Relaxed surfaces of RhPb2 (I4/mcm)

Miller indices refer to the conventional cell with roughly a = 6.7 Å, c = 5.9 Å. A slab's termination, or an adsorbate's site, needn't be the most stable one. Unless it was free, the lattice is the bulk crystal's, which may come from another functional.

A (110) slab (24 Pb and 12 Rh atoms), relaxed in r2SCAN:
36
Lattice="5.5902 0 0 -0.606 10.0079 0 0 0 28.6789" pbc="T T F"
Pb 0.038 0.177 7.442
Pb 1.103 7.418 7.404
Pb 2.603 1.714 8.304
Pb 4.17 6.037 8.47
Rh 0.088 8.679 9.734
Rh 4.839 1.27 9.822
Rh 1.75 6.253 9.823
Rh 3.32 3.809 9.882
Pb 0.519 3.741 10.012
Pb 2.896 8.811 10.14
Pb 0.724 0.407 11.985
Pb 0.231 7.067 12.004
Pb 3.32 2.065 12.054
Pb 3.208 5.456 12.095
Pb 0.487 3.735 13.375
Pb 2.949 8.767 13.441
Rh 4.829 1.268 14.305
Rh 1.698 6.235 14.339
Rh 0.188 8.777 14.339
Rh 3.253 3.736 14.374
Pb 4.528 6.245 15.238
Pb 2.005 1.269 15.304
Pb 4.762 2.939 16.625
Pb 4.268 9.556 16.584
Pb 1.768 4.597 16.694
Pb 1.655 7.945 16.675
Pb 4.58 6.201 18.538
Pb 1.974 1.263 18.667
Rh 4.763 1.195 18.797
Rh 3.243 3.734 18.857
Rh 1.798 6.333 18.945
Rh 0.136 8.758 18.856
Pb 3.307 8.975 20.209
Pb -0.11 3.29 20.375
Pb 2.454 4.827 21.237
Pb 0.783 7.594 21.275

A (110) slab (12 Pb and 6 Rh atoms), relaxed in r2SCAN with the first 6 atoms held:
18
Lattice="5.5902 0 0 -2.4921 5.004 0 0 0 27.1035" pbc="T T F"
Pb 4.909 0.422 11.963
Pb 2.23 2.08 11.963
Pb -0.472 3.753 13.538
Rh 0.775 1.251 14.339
Rh 2.324 3.753 14.339
Pb 3.57 1.251 15.141
Pb 0.916 2.894 7.285
Pb -1.859 4.612 7.285
Pb 3.57 1.251 8.555
Rh 0.775 1.251 9.687
Rh 2.324 3.753 9.687
Pb -0.472 3.753 10.278
Pb 0.856 2.931 16.655
Pb -1.8 4.575 16.655
Pb 3.57 1.251 18.568
Rh 0.775 1.251 18.836
Rh 2.324 3.753 18.836
Pb -0.472 3.753 19.894

A (100) slab (20 Pb and 10 Rh atoms), relaxed in r2SCAN:
30
Lattice="5.8854 0 0 0 6.7217 0 0 0 30.0913" pbc="T T F"
Pb 2.943 1.762 7.063
Pb 0 4.96 7.063
Rh 1.471 3.361 8.654
Rh 4.414 3.361 8.654
Pb 0 0.999 9.089
Pb 2.943 5.722 9.089
Pb 2.943 2.078 10.633
Pb 0 4.644 10.633
Rh 1.471 0 11.76
Rh 4.414 0 11.76
Pb 0 2.251 12.72
Pb 2.943 4.471 12.72
Pb 2.943 1.144 13.984
Pb 0 5.577 13.984
Rh 1.471 3.361 15.046
Rh 4.414 3.361 15.046
Pb 0 1.144 16.107
Pb 2.943 5.577 16.107
Pb 2.943 2.251 17.371
Pb 0 4.471 17.371
Rh 1.471 0 18.332
Rh 4.414 0 18.332
Pb 0 2.078 19.459
Pb 2.943 4.644 19.459
Pb 2.943 0.999 21.002
Pb 0 5.722 21.002
Rh 1.471 3.361 21.437
Rh 4.414 3.361 21.437
Pb 0 1.762 23.028
Pb 2.943 4.96 23.028

A (211) slab (20 Pb and 10 Rh atoms), relaxed in r2SCAN:
30
Lattice="5.5902 0 0 -0.9431 8.8842 0 0 0 26.4668" pbc="T T F"
Pb 0.524 1.258 7.347
Pb -0.309 5.941 7.541
Pb 3.505 3.14 7.671
Rh 2.472 5.723 7.705
Pb 2.41 8.422 8.294
Rh 0.806 3.669 8.733
Rh 4.785 1.505 9.887
Pb 2.192 5.619 10.316
Pb -0.486 7.82 10.293
Pb 2.015 1.857 10.502
Pb 4.84 4.168 10.96
Rh 2.337 8.291 11.239
Rh 0.788 6.201 12.662
Pb 4.739 1.33 12.787
Pb 1.949 3.551 13.239
Pb 3.641 6.62 13.228
Pb 0.852 8.841 13.68
Rh 4.802 3.97 13.805
Rh 3.253 1.88 15.228
Pb 0.75 6.003 15.507
Pb 3.575 8.314 15.965
Pb 0.486 2.351 16.173
Pb 3.398 4.552 16.151
Rh 0.805 8.666 16.58
Rh 4.784 6.502 17.734
Pb 3.181 1.749 18.173
Rh 3.118 4.448 18.762
Pb 2.085 7.031 18.796
Pb 0.309 4.23 18.926
Pb 0.419 0.029 19.12

A (321) slab (24 Pb and 12 Rh atoms), relaxed in r2SCAN with the first 15 atoms held:
36
Lattice="5.5902 0 0 2.155 13.3824 0 0 0 24.9336" pbc="T T F"
Pb 2.021 0.803 10.475
Rh 5.422 11.562 10.615
Pb 2.23 4.477 10.764
Pb 4.909 2.926 11.354
Rh 3.873 9.223 11.503
Pb 5.119 6.6 11.643
Pb 6.668 9.508 12.252
Rh 2.324 6.884 12.392
Pb 6.877 13.181 12.542
Pb 3.966 11.631 13.131
Rh 0.775 4.546 13.281
Pb 2.021 1.922 13.42
Pb 3.57 4.83 14.029
Rh 4.816 2.207 14.169
Pb 3.779 8.504 14.319
Pb 0.517 0.69 7.247
Pb 3.505 2.555 7.93
Pb 5.485 12.405 7.864
Pb 5.303 5.334 8.153
Rh 2.494 5.122 8.263
Rh 0.772 2.886 8.965
Pb 5.303 9.22 9.01
Pb 2.46 7.615 9.52
Pb 2.587 11.26 9.643
Rh 4.784 0.586 9.828
Pb 6.419 6.982 14.738
Rh 5.424 13.232 14.931
Pb 6.637 10.84 15.54
Rh 3.841 10.864 15.766
Pb 0.664 0.159 16.1
Pb 0.688 3.846 16.119
Rh 2.191 8.565 16.571
Pb 3.533 2.023 16.655
Pb 3.276 6.103 17.342
Rh 6.067 6.391 17.268
Pb 4.923 8.927 17.543
